Relaxed surfaces of LaInO3 (Pnma)

Miller indices refer to the conventional cell with roughly a = 5.9 Å, b = 8.2 Å, c = 5.7 Å. A slab's termination, or an adsorbate's site, needn't be the most stable one. Unless it was free, the lattice is the bulk crystal's, which may come from another functional.

A (001) slab with H added as an adsorbate (1 H, 8 In, 8 La and 24 O atoms, net moment 0.3 μB), relaxed in r2SCAN with the first 30 atoms held:
41
Lattice="5.9497 0 0 0 8.2507 0 0 0 28.6821" pbc="T T F"
O 4.924 0.08 7.957
O 4.924 4.045 7.957
O 2.452 6.188 8.1
La 0.08 6.188 8.457
La 0.013 2.063 8.701
In 3.022 4.208 8.811
In 3.022 8.168 8.811
O 2.48 2.063 8.939
O 1.102 4.549 9.916
O 1.102 7.827 9.916
O 3.851 4.482 10.72
O 3.851 7.894 10.72
O 5.472 2.063 10.934
In 5.757 4.127 11.626
La 2.466 6.188 11.599
In 5.757 8.249 11.626
La 3.065 2.063 11.735
O 0.078 6.188 12.271
O 1.547 0.557 12.813
O 1.547 3.568 12.813
O 4.522 0.557 13.37
O 4.522 3.568 13.37
O 3.053 6.188 13.911
La 0.09 2.063 14.447
In 2.782 4.127 14.556
La 5.441 6.188 14.584
In 2.782 8.249 14.556
O 2.497 2.063 15.248
O 0.876 4.482 15.462
O 0.876 7.894 15.462
O 4.058 4.503 16.265
O 3.981 7.787 16.291
O 5.578 2.091 17.115
La 3.169 2.168 17.397
In 0.176 4.171 17.415
In 5.942 8.167 17.379
La 3.21 6.067 17.757
O 5.565 6.116 18.087
O 2.11 4.004 18.281
O 2.036 0.114 18.474
H 1.715 0.189 19.382

A (001) slab (8 In, 8 La and 24 O atoms), relaxed in HSE06+D4 with the first 30 atoms held:
40
Lattice="5.9497 0 0 0 8.2507 0 0 0 28.6821" pbc="T T F"
O 4.924 0.08 7.957
O 4.924 4.045 7.957
O 2.452 6.188 8.1
La 0.08 6.188 8.457
La 0.013 2.063 8.701
In 3.022 4.208 8.811
In 3.022 8.168 8.811
O 2.48 2.063 8.939
O 1.102 4.549 9.916
O 1.102 7.827 9.916
O 3.851 4.482 10.72
O 3.851 7.894 10.72
O 5.472 2.063 10.934
In 5.757 4.127 11.626
La 2.466 6.188 11.599
In 5.757 8.249 11.626
La 3.065 2.063 11.735
O 0.078 6.188 12.271
O 1.547 0.557 12.813
O 1.547 3.568 12.813
O 4.522 0.557 13.37
O 4.522 3.568 13.37
O 3.053 6.188 13.911
La 0.09 2.063 14.447
In 2.782 4.127 14.556
La 5.441 6.188 14.584
In 2.782 8.249 14.556
O 2.497 2.063 15.248
O 0.876 4.482 15.462
O 0.876 7.894 15.462
O 4.081 4.566 16.241
O 4.081 7.81 16.241
O 5.433 2.063 17.223
In 0.049 4.208 17.349
In 0.049 8.168 17.349
La 2.985 2.063 17.459
La 3.066 6.188 17.68
O 5.418 6.188 18.052
O 1.949 0.084 18.187
O 1.949 4.041 18.187

A (001) slab with H added as an adsorbate (1 H, 8 In, 8 La and 24 O atoms, net moment 1 μB), relaxed in HSE06+D4 with the first 30 atoms held:
41
Lattice="5.9497 0 0 0 8.2507 0 0 0 28.6821" pbc="T T F"
O 4.924 0.08 7.957
O 4.924 4.045 7.957
O 2.452 6.188 8.1
La 0.08 6.188 8.457
La 0.013 2.063 8.701
In 3.022 4.208 8.811
In 3.022 8.168 8.811
O 2.48 2.063 8.939
O 1.102 4.549 9.916
O 1.102 7.827 9.916
O 3.851 4.482 10.72
O 3.851 7.894 10.72
O 5.472 2.063 10.934
In 5.757 4.127 11.626
La 2.466 6.188 11.599
In 5.757 8.249 11.626
La 3.065 2.063 11.735
O 0.078 6.188 12.271
O 1.547 0.557 12.813
O 1.547 3.568 12.813
O 4.522 0.557 13.37
O 4.522 3.568 13.37
O 3.053 6.188 13.911
La 0.09 2.063 14.447
In 2.782 4.127 14.556
La 5.441 6.188 14.584
In 2.782 8.249 14.556
O 2.497 2.063 15.248
O 0.876 4.482 15.462
O 0.876 7.894 15.462
O 4.051 4.513 16.229
O 4.005 7.749 16.245
O 5.552 2.147 17.017
La 3.188 2.145 17.367
In 0.204 4.15 17.369
In 5.922 8.162 17.385
La 3.228 6.052 17.708
O 5.529 6.007 18.069
O 2.108 3.964 18.245
O 2.071 0.09 18.407
H 1.753 0.166 19.312

A (001) slab with H added as an adsorbate (1 H, 8 In, 8 La and 24 O atoms), relaxed in HSE06+D4 with the first 30 atoms held:
41
Lattice="5.9497 0 0 0 8.2507 0 0 0 28.6821" pbc="T T F"
O 4.924 0.08 7.957
O 4.924 4.045 7.957
O 2.452 6.188 8.1
La 0.08 6.188 8.457
La 0.013 2.063 8.701
In 3.022 4.208 8.811
In 3.022 8.168 8.811
O 2.48 2.063 8.939
O 1.102 4.549 9.916
O 1.102 7.827 9.916
O 3.851 4.482 10.72
O 3.851 7.894 10.72
O 5.472 2.063 10.934
In 5.757 4.127 11.626
La 2.466 6.188 11.599
In 5.757 8.249 11.626
La 3.065 2.063 11.735
O 0.078 6.188 12.271
O 1.547 0.557 12.813
O 1.547 3.568 12.813
O 4.522 0.557 13.37
O 4.522 3.568 13.37
O 3.053 6.188 13.911
La 0.09 2.063 14.447
In 2.782 4.127 14.556
La 5.441 6.188 14.584
In 2.782 8.249 14.556
O 2.497 2.063 15.248
O 0.876 4.482 15.462
O 0.876 7.894 15.462
O 4.053 4.515 16.235
O 3.994 7.765 16.253
O 5.563 2.079 17.125
In 5.944 8.175 17.339
La 3.174 2.201 17.379
In 0.183 4.179 17.411
La 3.226 6.072 17.712
O 5.565 6.153 18.044
O 2.125 4.025 18.242
O 2.025 0.132 18.416
H 1.75 0.204 19.335
